Relaxed structures from a DFT study of one NH3 molecule in amorphous SiBCN with 8% H (modelled as Si28B24N54C8H10)

They can include metastable forms, forms that only their symmetry keeps from distorting, and reference structures, such as a clean host or a free molecule. Many lattices were held, and may come from another functional. Learned potentials proposed many of the starting structures, and made any amorphous part.

A cell of the film with one added NH3 (24 B, 8 C, 13 H, 55 N and 28 Si atoms), relaxed in r2SCAN+rVV10:
128
Lattice="10.9703 0.2068 0.0665 0.2069 11.0566 -0.1775 0.0675 -0.1808 11.4606" pbc="T T T"
Si 3.74 2.149 0.01
B 9.992 6.724 -0.007
H 2.209 0.454 0.11
B 4.792 7.263 0.122
Si 7.469 6.993 0.25
H 7.715 10.573 0.454
N 8.955 4.223 0.564
N 1.964 6.035 0.654
N 6.856 2.044 0.826
Si 3.286 4.908 0.899
N 4.791 5.944 0.931
B 10.25 4.695 1.112
N 10.472 6.145 1.267
Si 7.904 3.222 1.379
N 0.084 3.38 1.515
B 0.882 6.024 1.637
N 4.124 1.991 1.679
B 6.048 5.539 1.659
B 1.404 3.147 2.02
C 7.224 6.509 1.98
H 2.661 7.88 1.957
Si 5.711 2.294 2.071
N 2.648 3.939 2.103
N 6.342 4.046 2.16
N 8.874 2.518 2.633
B 10.106 3.321 2.696
H 4.372 9.922 2.729
H 1.494 1.066 2.831
N 1.804 2.021 2.779
B 3.183 2.672 2.767
H 4.078 7.642 2.885
N 3.025 7.687 2.896
H 6.645 4.287 3.142
N 1.198 5.913 3.106
N 4.525 10.691 3.374
B 2.514 6.363 3.532
C 6.22 1.454 3.643
H 2.826 8.452 3.565
B 5.969 11.034 3.609
N 10.242 4.295 3.711
Si 7.268 6.711 3.818
B 0.567 4.838 3.908
Si 8.059 1.736 3.954
N 5.543 7.402 4.061
N 3.78 3.088 4.174
N 6.667 10.063 4.431
N 8.652 0.216 4.536
N 7.35 5.082 4.486
N 3.442 5.865 4.508
B 3.991 10.616 4.732
Si 8.926 4.403 4.789
B 4.749 6.438 4.838
Si 4.918 2.088 4.91
H 9.526 0.374 5.04
Si 5.567 8.832 5.019
N 1.299 4.329 5.059
B 7.951 10.413 5.08
Si 3.001 4.265 5.194
N 8.298 2.841 5.258
N 8.185 7.33 5.291
N 3.799 9.294 5.319
H 8.445 8.306 5.398
N 3.995 0.756 5.713
N 9.863 5.378 5.904
Si 6.504 4.738 5.992
N 5.382 6.035 6.089
C 5.836 3.012 6.181
B 7.292 2.453 6.287
Si 0.215 4.244 6.374
N 8.283 9.938 6.414
Si 8.815 6.396 6.756
C 5.769 8.593 6.813
H 9.151 10.328 6.777
N 10.436 2.992 6.982
N 3.332 4.136 6.952
B 3.672 0.741 7.108
B 5.687 7.062 7.097
Si 3.963 9.086 7.079
C 7.711 4.931 7.425
N 7.86 1.924 7.478
Si 4.677 3.191 7.609
Si 7.058 9.613 7.619
H 0.61 0.962 7.716
Si 8.863 3.323 7.71
N 3.38 10.649 7.732
C 0.961 4.694 8.018
B 2.526 4.77 8.027
N 4.046 1.677 8.112
N 9.653 7.119 8.146
N 3.445 7.908 8.225
N 6.3 0.116 8.292
B 7.216 1.238 8.547
Si 0.17 2.92 8.511
N 5.567 6.542 8.458
N 0.905 1.311 8.635
B 4.143 6.632 8.627
Si 6.59 5.224 8.93
Si 10.993 6.277 8.96
Si 4.8 0.351 9.138
N 7.56 8.855 9.099
C 5.447 3.782 9.192
N 9.557 3.394 9.281
C 3.276 5.465 9.283
Si 2.012 0.219 9.36
Si 9.096 8.226 9.463
N 10.399 9.393 9.474
B 0.784 8.754 9.608
H 10.18 10.379 9.586
N 1.017 7.298 9.703
Si 3.482 8.822 9.747
N 1.924 9.657 9.741
N 4.862 9.84 9.798
N 7.297 1.78 9.884
B 6.04 2.504 9.866
B 4.124 4.28 9.881
Si 9 4.545 10.41
N 7.523 5.47 10.352
N 10.35 5.6 10.376
Si 6.388 9.241 10.408
N 5.183 1.445 10.525
Si 2.316 6.501 10.534
N 2.558 0.938 10.846
N 3.595 3.627 11.048
N 3.604 7.631 10.984
B 6.694 0.979 11.114
N 9.053 7.578 11.159
N 6.115 7.76 11.283
N 7.03 10.574 11.255

A cell of the film with one added NH3 (24 B, 8 C, 13 H, 55 N and 28 Si atoms), relaxed in r2SCAN+rVV10:
128
Lattice="10.9703 0.2068 0.0665 0.2069 11.0566 -0.1775 0.0675 -0.1808 11.4606" pbc="T T T"
Si 3.69 2.117 0.035
B 9.941 6.743 -0.023
H 2.169 0.403 0.129
B 4.751 7.282 0.109
Si 7.422 6.989 0.238
N 8.911 4.222 0.572
N 1.92 6.006 0.643
N 6.816 2.01 0.826
Si 3.309 4.971 0.847
N 4.785 5.953 0.885
B 10.183 4.743 1.119
H 6.582 10.435 1.191
N 10.417 6.19 1.258
Si 7.87 3.195 1.374
N 11.025 3.664 1.599
B 6.029 5.551 1.647
B 0.83 6.01 1.628
N 4.089 2.069 1.706
B 1.364 3.275 2.035
C 7.175 6.54 1.985
Si 5.698 2.293 2.101
N 6.325 4.048 2.148
H 6.366 9.061 2.14
N 6.651 10.053 2.172
N 2.726 4.173 2.281
H 7.657 10.031 2.377
N 8.846 2.48 2.62
N 1.821 2.15 2.677
B 10.046 3.327 2.7
H 1.473 1.207 2.757
B 3.215 2.69 2.833
H 4.13 9.791 2.818
H 6.628 4.295 3.134
N 1.139 5.779 3.06
B 2.542 5.363 3.232
N 4.434 10.582 3.382
B 5.971 10.822 3.372
C 6.149 1.394 3.637
N 10.155 4.275 3.735
Si 7.985 1.685 3.944
B 0.458 4.832 3.946
Si 7.184 6.707 3.857
N 5.497 7.387 4.066
N 3.704 2.945 4.244
N 3.493 5.633 4.305
N 8.554 0.142 4.489
N 7.277 5.06 4.493
N 6.544 10.069 4.599
B 4.67 6.36 4.737
B 3.938 10.553 4.747
Si 8.838 4.365 4.811
H 9.482 0.217 4.906
Si 4.908 1.969 4.927
N 1.25 4.295 5.078
Si 5.465 8.804 5.054
B 7.844 10.385 5.121
N 8.228 2.796 5.245
Si 2.968 4.162 5.259
N 8.132 7.298 5.317
N 3.719 9.256 5.37
H 8.331 8.287 5.455
N 3.968 0.688 5.747
N 9.796 5.335 5.917
Si 6.403 4.721 5.991
N 5.254 6 6.068
C 5.773 2.98 6.19
B 7.229 2.423 6.282
Si 0.152 4.211 6.389
N 8.253 9.898 6.434
Si 8.749 6.367 6.758
C 5.697 8.54 6.842
H 9.146 10.233 6.783
N 10.373 2.959 6.997
N 3.268 4.091 6.99
B 3.629 0.703 7.125
B 5.589 7.016 7.085
Si 3.899 9.047 7.091
C 7.633 4.902 7.426
N 7.804 1.89 7.47
Si 4.629 3.156 7.625
Si 6.997 9.58 7.587
H 0.561 0.94 7.743
Si 8.793 3.296 7.718
N 3.344 10.625 7.78
C 0.896 4.665 8.031
N 3.992 1.653 8.131
B 2.454 4.737 8.054
N 9.607 7.085 8.138
N 3.372 7.88 8.249
N 6.243 0.084 8.298
B 7.147 1.217 8.533
N 5.484 6.493 8.453
Si 11.073 3.101 8.591
B 4.068 6.604 8.644
N 0.85 1.294 8.663
Si 6.518 5.201 8.934
Si 10.94 6.256 8.961
Si 4.736 0.318 9.133
N 7.511 8.798 9.053
C 5.359 3.768 9.219
N 9.491 3.377 9.29
C 3.194 5.44 9.308
Si 1.965 0.201 9.378
Si 9.049 8.2 9.427
N 10.342 9.381 9.445
H 10.133 10.375 9.463
B 0.724 8.745 9.607
N 0.946 7.289 9.719
Si 3.422 8.804 9.753
N 1.863 9.643 9.757
N 4.803 9.825 9.828
N 7.225 1.803 9.86
B 5.959 2.498 9.867
B 4.033 4.255 9.902
Si 6.346 9.208 10.317
Si 8.942 4.538 10.412
N 7.465 5.459 10.351
N 10.289 5.591 10.38
N 5.128 1.417 10.545
Si 2.254 6.505 10.543
N 2.509 0.906 10.881
N 3.563 7.612 10.972
B 6.64 1.002 11.064
N 3.511 3.592 11.093
N 8.998 7.587 11.136
N 7.08 10.575 11.07
N 6.081 7.779 11.271
H 8.073 10.425 11.265

A cell of the film with one added NH3 (24 B, 8 C, 13 H, 55 N and 28 Si atoms), relaxed in r2SCAN+rVV10:
128
Lattice="10.9703 0.2068 0.0665 0.2069 11.0566 -0.1775 0.0675 -0.1808 11.4606" pbc="T T T"
Si 3.822 2.154 0.015
H 2.347 0.405 0.108
B 4.888 7.311 0.079
Si 7.551 7.042 0.229
H 7.788 10.584 0.457
N 9.045 4.271 0.552
N 2.046 6.035 0.599
N 6.958 2.07 0.82
Si 3.438 5.006 0.815
N 4.914 5.984 0.864
B 10.314 4.794 1.097
N 10.547 6.24 1.234
Si 8.005 3.253 1.363
N 0.188 3.509 1.513
H 2.589 8.352 1.474
B 6.16 5.577 1.625
B 0.961 6.045 1.592
N 4.22 2.113 1.689
B 1.496 3.317 2.01
C 7.322 6.54 1.955
Si 5.828 2.338 2.074
N 6.447 4.081 2.144
N 2.856 4.214 2.255
N 2.959 8.677 2.363
N 8.987 2.539 2.605
H 3.72 8.041 2.616
H 1.613 1.239 2.699
N 1.949 2.189 2.651
B 10.185 3.384 2.681
H 4.175 10.085 2.725
B 3.342 2.728 2.806
N 1.271 5.821 3.03
H 6.747 4.333 3.129
H 2.248 8.565 3.084
B 2.67 5.398 3.204
N 4.568 10.769 3.391
C 6.313 1.464 3.624
B 6.013 11.038 3.567
N 10.286 4.332 3.716
Si 7.313 6.741 3.806
Si 8.154 1.74 3.926
B 0.589 4.883 3.923
N 5.605 7.396 4.016
N 3.823 2.989 4.223
N 3.612 5.667 4.288
N 6.714 10.057 4.379
N 8.718 0.205 4.481
N 7.404 5.1 4.474
B 4.795 6.381 4.713
B 4.057 10.641 4.746
Si 8.97 4.419 4.794
Si 5.019 2.042 4.928
H 9.604 0.316 4.976
Si 5.58 8.83 4.956
B 7.994 10.41 5.023
N 1.375 4.344 5.06
N 8.369 2.845 5.236
Si 3.088 4.204 5.244
N 8.252 7.34 5.276
N 3.849 9.32 5.311
H 8.482 8.323 5.395
N 4.109 0.751 5.767
N 9.927 5.389 5.901
Si 6.537 4.767 5.975
N 5.382 6.04 6.041
C 5.909 3.022 6.18
B 7.368 2.467 6.273
Si 0.279 4.259 6.373
N 8.326 9.96 6.366
Si 8.874 6.42 6.737
H 9.189 10.365 6.725
C 5.824 8.602 6.766
N 10.505 3.006 6.981
N 3.398 4.113 6.972
B 5.72 7.072 7.04
Si 4.019 9.101 7.046
B 3.751 0.743 7.14
C 7.766 4.952 7.404
N 7.937 1.942 7.466
Si 4.764 3.185 7.625
Si 7.107 9.627 7.572
H 0.688 0.983 7.739
Si 8.927 3.347 7.702
N 3.427 10.66 7.735
C 1.026 4.713 8.011
B 2.586 4.772 8.032
N 4.118 1.685 8.148
N 9.723 7.145 8.118
N 3.509 7.924 8.202
N 6.378 0.136 8.288
N 5.625 6.551 8.414
B 7.293 1.256 8.535
Si 0.235 2.94 8.511
B 4.207 6.65 8.604
N 0.982 1.342 8.655
Si 6.654 5.254 8.912
Si 11.06 6.308 8.935
N 7.628 8.882 9.055
Si 4.892 0.373 9.153
C 5.513 3.804 9.208
N 9.621 3.428 9.273
C 3.34 5.473 9.271
Si 2.095 0.235 9.36
Si 9.166 8.268 9.419
N 10.477 9.426 9.431
B 0.858 8.783 9.584
H 10.262 10.413 9.55
N 1.086 7.326 9.677
Si 3.562 8.844 9.714
N 1.999 9.675 9.74
N 4.942 9.865 9.787
N 7.375 1.806 9.873
B 6.12 2.528 9.875
B 4.179 4.29 9.878
N 7.594 5.506 10.332
Si 9.07 4.589 10.393
N 10.417 5.643 10.355
Si 6.478 9.276 10.377
N 5.271 1.467 10.544
Si 2.39 6.532 10.494
N 2.648 0.931 10.866
N 3.701 7.636 10.922
B 6.797 1.002 11.108
N 3.639 3.627 11.064
N 9.123 7.633 11.118
N 7.134 10.601 11.23
N 6.208 7.806 11.255
B 10.133 6.613 11.414

A cell of the film (24 B, 8 C, 10 H, 54 N and 28 Si atoms), relaxed in r2SCAN+rVV10:
124
Lattice="10.9703 0.2068 0.0665 0.2069 11.0566 -0.1775 0.0675 -0.1808 11.4606" pbc="T T T"
H 2.263 0.362 0.039
Si 3.726 2.122 0.002
B 9.991 6.763 0.024
B 4.815 7.302 0.049
Si 7.457 6.98 0.08
H 7.724 10.566 0.435
N 8.967 4.253 0.596
N 1.976 6.04 0.621
N 6.911 2.023 0.836
Si 3.318 4.965 0.798
N 4.815 5.918 0.781
B 10.241 4.801 1.135
N 10.461 6.258 1.317
Si 7.952 3.206 1.386
B 6.027 5.448 1.495
N 0.1 3.525 1.582
B 0.892 6.063 1.623
N 4.13 2.079 1.681
C 7.218 6.402 1.76
B 1.411 3.308 2.049
Si 5.742 2.267 2.063
N 6.316 4.016 2.125
N 2.78 4.192 2.261
H 1.512 1.234 2.745
N 1.866 2.175 2.676
N 8.914 2.575 2.664
B 3.261 2.714 2.817
B 10.097 3.441 2.759
H 4.335 9.873 2.751
N 1.228 5.835 3.046
H 6.592 4.271 3.093
B 2.614 5.387 3.21
N 4.518 10.694 3.328
Si 6.901 6.586 3.43
C 6.227 1.454 3.64
B 5.966 11.011 3.558
N 10.21 4.411 3.779
Si 8.068 1.788 3.976
B 0.534 4.932 3.957
N 5.498 7.394 4.02
N 3.731 2.977 4.243
N 3.538 5.64 4.293
N 6.674 10.019 4.334
N 8.64 0.26 4.523
N 7.39 5.305 4.481
B 3.976 10.598 4.692
B 4.693 6.343 4.791
Si 4.946 2.042 4.941
Si 8.904 4.552 4.856
H 9.519 0.367 5.03
Si 5.501 8.845 4.976
B 7.943 10.387 5.008
N 1.284 4.411 5.116
N 8.259 2.957 5.238
N 3.748 9.284 5.249
Si 3.001 4.201 5.273
N 4.042 0.71 5.719
Si 6.477 4.826 5.998
N 9.803 5.543 5.993
N 5.281 6.023 6.061
H 7.878 8.015 6.101
C 5.845 3.038 6.182
B 7.307 2.498 6.298
N 8.275 9.911 6.332
Si 0.176 4.358 6.423
N 7.56 7.192 6.6
H 9.163 10.272 6.676
C 5.696 8.721 6.786
N 10.43 3.072 6.983
N 3.309 4.073 6.998
B 6.079 7.159 6.997
Si 3.915 9.085 7.011
B 3.672 0.684 7.098
Si 8.772 6.231 7.196
N 7.91 1.859 7.43
C 7.717 4.739 7.527
Si 4.686 3.157 7.624
Si 7.063 9.618 7.568
H 0.694 1.017 7.653
N 3.255 10.629 7.651
Si 8.868 3.25 7.77
N 4.082 1.613 8.115
C 0.975 4.716 8.074
B 2.537 4.772 8.065
N 3.472 7.896 8.193
N 6.357 0.122 8.318
N 9.732 7.065 8.346
N 5.65 6.552 8.382
B 7.253 1.236 8.531
Si 0.204 2.937 8.504
B 4.236 6.64 8.546
N 0.942 1.342 8.595
Si 6.563 5.193 8.924
Si 11.065 6.267 9.09
N 7.602 8.892 9.073
Si 4.875 0.375 9.159
C 5.405 3.773 9.22
Si 2.039 0.207 9.287
N 9.606 3.352 9.326
C 3.319 5.493 9.28
Si 9.129 8.267 9.491
N 10.428 9.42 9.494
B 0.811 8.774 9.628
H 10.225 10.413 9.556
Si 3.507 8.829 9.683
N 1.95 9.661 9.718
N 1.041 7.322 9.775
N 4.878 9.867 9.75
N 7.31 1.82 9.865
B 6.044 2.52 9.877
B 4.083 4.269 9.884
N 7.551 5.442 10.317
Si 6.417 9.272 10.346
Si 9.037 4.523 10.425
N 10.39 5.564 10.476
Si 2.373 6.556 10.534
N 5.209 1.462 10.556
N 2.578 0.9 10.816
N 3.51 3.589 11.049
N 3.645 7.674 10.953
B 6.734 0.989 11.106
N 9.046 7.598 11.158
N 6.137 7.789 11.21
N 7.047 10.588 11.232
